Relaxed point defects in Ti2GeSi3 (Pmmn)

Each is one defect in a periodic cell, named by the atoms that it adds and removes. Nearby atoms may have rearranged, and its site needn't be the most stable one. Unless it was free, the lattice is the bulk crystal's, which may come from another functional.

Cr in place of one Ti atom (CrGe16Si48Ti31, net moment 1.5 μB), relaxed in PBEsol:
96
Lattice="7.0793 -7.1529 0 0 -14.3058 0 0 -28.6116 -13.6015" pbc="T T T"
Si 4.425 -43.811 -13.593
Si 6.193 -42.025 -13.599
Si 4.42 -40.235 -13.597
Si 6.193 -38.445 -13.599
Si 0.885 -36.658 -13.598
Si 4.425 -36.659 -13.593
Si 2.656 -34.872 -13.599
Si 0.885 -33.082 -13.599
Si 4.429 -33.082 -13.597
Si 2.656 -31.292 -13.599
Si 0.885 -29.506 -13.598
Ti 4.419 -42.023 -11.614
Ti 0.885 -38.449 -11.621
Ti 4.419 -38.447 -11.614
Ti 0.885 -34.871 -11.619
Ti 4.431 -34.87 -11.614
Ti 0.885 -31.294 -11.619
Ti 4.431 -31.294 -11.614
Ti 0.885 -27.715 -11.621
Ge 6.193 -40.235 -11.019
Ge 2.651 -36.667 -10.994
Ge 6.198 -36.65 -10.994
Ge 2.657 -33.082 -11.019
Ge 6.208 -33.082 -11.002
Ge 2.651 -29.497 -10.994
Ge 6.198 -29.514 -10.994
Ge 2.641 -25.929 -11.002
Si 6.19 -38.45 -9.308
Si 2.659 -34.867 -9.308
Si 6.244 -34.837 -9.272
Si 2.659 -31.298 -9.308
Si 6.244 -31.327 -9.272
Si 2.605 -27.684 -9.272
Si 6.19 -27.714 -9.308
Si 2.605 -24.174 -9.272
Ti 4.425 -36.659 -8.774
Ti 0.885 -33.082 -8.772
Ti 4.419 -33.082 -8.773
Ti 0.885 -29.525 -8.771
Ti 4.425 -29.506 -8.774
Ti 4.43 -25.929 -8.773
Ti 0.885 -22.334 -8.771
Cr 0.885 -25.929 -8.628
Si 6.202 -33.082 -6.814
Si 4.427 -31.295 -6.815
Si 2.653 -29.506 -6.806
Si 6.196 -29.506 -6.806
Si 0.885 -27.712 -6.829
Si 4.422 -27.716 -6.815
Si 2.647 -25.929 -6.814
Si 6.192 -25.929 -6.804
Si 0.885 -24.146 -6.829
Si 4.422 -24.142 -6.815
Si 2.653 -22.353 -6.806
Si 6.196 -22.353 -6.806
Si 0.885 -20.564 -6.809
Si 4.427 -20.563 -6.815
Si 2.657 -18.776 -6.804
Si 0.885 -16.989 -6.809
Ti 2.651 -24.144 -4.854
Ti 6.198 -20.561 -4.854
Ti 6.198 -16.991 -4.854
Ti 2.651 -13.408 -4.854
Ti 6.193 -27.717 -4.841
Ti 6.193 -24.141 -4.841
Ti 2.656 -20.564 -4.841
Ti 2.656 -16.989 -4.841
Si 4.421 -25.929 -4.302
Si 0.885 -22.352 -4.303
Si 4.425 -22.353 -4.301
Si 0.885 -18.776 -4.301
Si 4.428 -18.776 -4.302
Si 0.885 -15.2 -4.303
Si 4.425 -15.2 -4.301
Si 0.885 -11.623 -4.305
Ge 4.424 -24.141 -2.593
Ge 0.885 -20.564 -2.593
Ge 4.425 -20.564 -2.593
Ge 0.885 -16.988 -2.593
Ge 4.425 -16.988 -2.593
Ge 0.885 -13.412 -2.595
Ge 4.424 -13.411 -2.593
Ge 0.885 -9.835 -2.595
Ti 6.196 -22.353 -1.981
Ti 2.657 -18.776 -1.98
Ti 6.195 -18.776 -1.985
Ti 2.653 -15.2 -1.981
Ti 6.196 -15.2 -1.981
Ti 2.654 -11.623 -1.985
Ti 6.193 -11.623 -1.98
Ti 2.653 -8.047 -1.981
Si 6.195 -20.563 0
Si 6.195 -16.99 0
Si 2.654 -13.41 0
Si 0.885 -11.623 -0.005
Si 2.654 -9.837 0

Cr in place of one Ge atom (CrGe15Si48Ti32, net moment 0.9 μB), relaxed in PBEsol:
96
Lattice="7.0793 -7.1529 0 0 -14.3058 0 0 -28.6116 -13.6015" pbc="T T T"
Ti 4.421 -42.023 -11.638
Ti 0.885 -38.446 -11.631
Ti 4.425 -38.447 -11.637
Ti 0.885 -34.87 -11.625
Ti 4.428 -34.87 -11.638
Ti 0.885 -31.295 -11.631
Ti 4.425 -31.294 -11.637
Ti 0.885 -27.717 -11.646
Ge 6.193 -40.236 -11.02
Ge 2.656 -36.658 -11.02
Ge 6.198 -36.658 -11.017
Ge 2.656 -33.083 -11.02
Ge 6.198 -33.083 -11.017
Ge 2.651 -29.505 -11.017
Ge 6.193 -29.505 -11.02
Ge 2.651 -25.93 -11.017
Si 6.195 -38.445 -9.311
Si 2.656 -34.87 -9.311
Si 6.195 -34.87 -9.303
Si 2.654 -31.292 -9.311
Si 6.195 -31.295 -9.311
Si 2.654 -27.717 -9.303
Si 6.193 -27.717 -9.311
Si 2.654 -24.143 -9.311
Ti 4.426 -36.66 -8.77
Ti 0.885 -33.079 -8.77
Ti 4.426 -33.081 -8.77
Ti 0.885 -29.502 -8.771
Ti 4.423 -29.507 -8.77
Ti 0.885 -25.933 -8.771
Ti 4.423 -25.928 -8.77
Ti 0.885 -22.356 -8.77
Si 6.199 -33.092 -6.782
Si 4.425 -31.294 -6.8
Si 2.65 -29.496 -6.782
Si 6.198 -29.515 -6.797
Si 0.885 -27.717 -6.765
Si 4.431 -27.717 -6.809
Si 2.65 -25.939 -6.782
Si 6.198 -25.92 -6.797
Si 0.885 -24.16 -6.793
Si 4.425 -24.141 -6.8
Si 2.651 -22.362 -6.797
Si 6.199 -22.343 -6.782
Si 0.885 -20.565 -6.816
Si 4.418 -20.565 -6.809
Si 2.651 -18.767 -6.797
Si 0.885 -16.969 -6.793
Ti 6.196 -27.717 -4.846
Ti 2.636 -24.161 -4.828
Ti 6.213 -24.121 -4.828
Ti 2.653 -20.565 -4.846
Ti 6.18 -20.565 -4.817
Ti 2.636 -16.968 -4.828
Ti 6.213 -17.008 -4.828
Ti 2.669 -13.412 -4.817
Si 4.428 -25.917 -4.318
Si 0.885 -22.352 -4.336
Si 4.421 -22.366 -4.318
Si 0.885 -18.777 -4.336
Si 4.421 -18.764 -4.318
Si 4.428 -15.213 -4.318
Si 0.885 -15.029 -3.981
Si 0.885 -11.794 -3.981
Ge 4.425 -24.141 -2.603
Ge 0.885 -20.565 -2.618
Ge 4.437 -20.565 -2.635
Ge 0.885 -17.036 -2.612
Ge 4.425 -16.988 -2.603
Ge 4.412 -13.412 -2.635
Ge 0.885 -9.787 -2.612
Cr 0.885 -13.412 -2.072
Ti 6.168 -22.396 -2.025
Ti 2.659 -18.794 -1.993
Ti 6.168 -18.734 -2.025
Ti 2.681 -15.243 -2.025
Ti 6.19 -15.182 -1.993
Ti 2.681 -11.581 -2.025
Ti 6.19 -11.641 -1.993
Ti 2.659 -8.029 -1.993
Si 6.219 -20.565 -0.071
Si 0.885 -15.184 -0.067
Si 2.631 -13.412 -0.071
Si 0.885 -11.639 -0.067
Si 4.43 -18.782 -0.019
Si 2.653 -16.986 -0.023
Si 6.197 -16.99 -0.023
Si 4.42 -15.194 -0.019
Si 6.193 -13.412 -0.014
Si 4.42 -11.629 -0.019
Si 2.653 -9.837 -0.023
Si 6.197 -9.833 -0.023
Si 0.885 -8.048 -0.012
Si 4.43 -8.041 -0.019
Si 2.656 -6.259 -0.014
Si 0.885 -4.469 -0.012

Cr in place of one Si atom (CrGe16Si47Ti32, net moment 2.5 μB), relaxed in PBEsol:
96
Lattice="7.0793 -7.1529 0 0 -14.3058 0 0 -28.6116 -13.6015" pbc="T T T"
Si 2.655 -45.581 -13.598
Si 6.199 -45.616 -13.597
Si 0.888 -43.798 -13.596
Si 4.427 -43.811 -13.596
Si 0.888 -40.245 -13.596
Si 4.428 -40.232 -13.596
Si 2.655 -38.463 -13.598
Si 6.199 -38.427 -13.598
Si 0.887 -36.673 -13.597
Si 4.427 -36.658 -13.596
Si 0.887 -33.064 -13.597
Si 4.426 -33.08 -13.596
Ti 4.443 -42.022 -11.63
Ti 0.887 -38.461 -11.601
Ti 4.428 -38.445 -11.608
Ti 0.887 -34.869 -11.622
Ti 4.41 -34.869 -11.632
Ti 0.888 -31.277 -11.601
Ti 4.427 -31.293 -11.608
Ti 0.888 -27.716 -11.616
Ge 6.201 -40.23 -11.033
Ge 2.653 -36.661 -11.031
Ge 2.653 -33.077 -11.031
Ge 6.201 -29.508 -11.033
Ge 6.193 -36.607 -10.934
Ge 6.193 -33.131 -10.934
Ge 2.662 -29.456 -10.934
Ge 2.662 -25.976 -10.934
Si 6.174 -38.47 -9.315
Si 2.663 -34.869 -9.325
Si 2.68 -31.318 -9.312
Si 6.174 -31.268 -9.315
Si 6.19 -27.716 -9.326
Si 2.68 -24.114 -9.312
Si 6.286 -34.869 -9.052
Si 2.569 -27.716 -9.056
Ti 4.418 -36.654 -8.773
Ti 0.887 -33.093 -8.774
Ti 4.418 -33.085 -8.773
Ti 0.888 -29.621 -8.784
Ti 4.436 -29.502 -8.773
Ti 4.437 -25.931 -8.773
Ti 0.888 -25.812 -8.784
Ti 0.887 -22.339 -8.774
Cr 0.888 -27.716 -6.982
Si 6.234 -33.099 -6.786
Si 4.427 -31.293 -6.804
Si 2.622 -29.486 -6.787
Si 6.192 -29.494 -6.797
Si 4.423 -27.716 -6.802
Si 2.624 -25.946 -6.787
Si 6.192 -25.938 -6.797
Si 0.888 -24.104 -6.797
Si 4.428 -24.139 -6.804
Si 2.661 -22.341 -6.798
Si 6.233 -22.333 -6.787
Si 0.887 -20.563 -6.802
Si 4.43 -20.563 -6.801
Si 2.662 -18.785 -6.797
Si 0.887 -17.023 -6.798
Ti 6.199 -27.716 -4.822
Ti 6.193 -24.16 -4.825
Ti 2.662 -24.118 -4.825
Ti 2.655 -20.563 -4.823
Ti 6.157 -20.563 -4.829
Ti 2.661 -17.008 -4.825
Ti 6.193 -16.966 -4.824
Ti 2.698 -13.41 -4.829
Si 0.888 -15.17 -4.512
Si 0.889 -11.649 -4.508
Si 4.428 -25.922 -4.293
Si 4.426 -22.356 -4.29
Si 0.887 -22.344 -4.28
Si 0.887 -18.782 -4.279
Si 4.425 -18.769 -4.292
Si 4.428 -15.205 -4.292
Ge 0.888 -13.411 -2.69
Ge 4.427 -24.14 -2.578
Ge 0.888 -20.563 -2.574
Ge 4.418 -20.563 -2.588
Ge 4.427 -16.987 -2.578
Ge 0.887 -16.944 -2.646
Ge 4.436 -13.41 -2.59
Ge 0.887 -9.875 -2.644
Ti 6.199 -22.344 -1.985
Ti 2.646 -18.764 -1.977
Ti 6.199 -18.782 -1.984
Ti 2.655 -15.192 -1.985
Ti 6.208 -15.209 -1.977
Ti 2.655 -11.629 -1.986
Ti 6.208 -11.612 -1.978
Ti 2.646 -8.056 -1.977
Si 6.196 -20.563 -0.002
Si 2.659 -13.41 -0.003
Si 6.201 -13.41 -0.005
Si 2.652 -6.257 -0.005
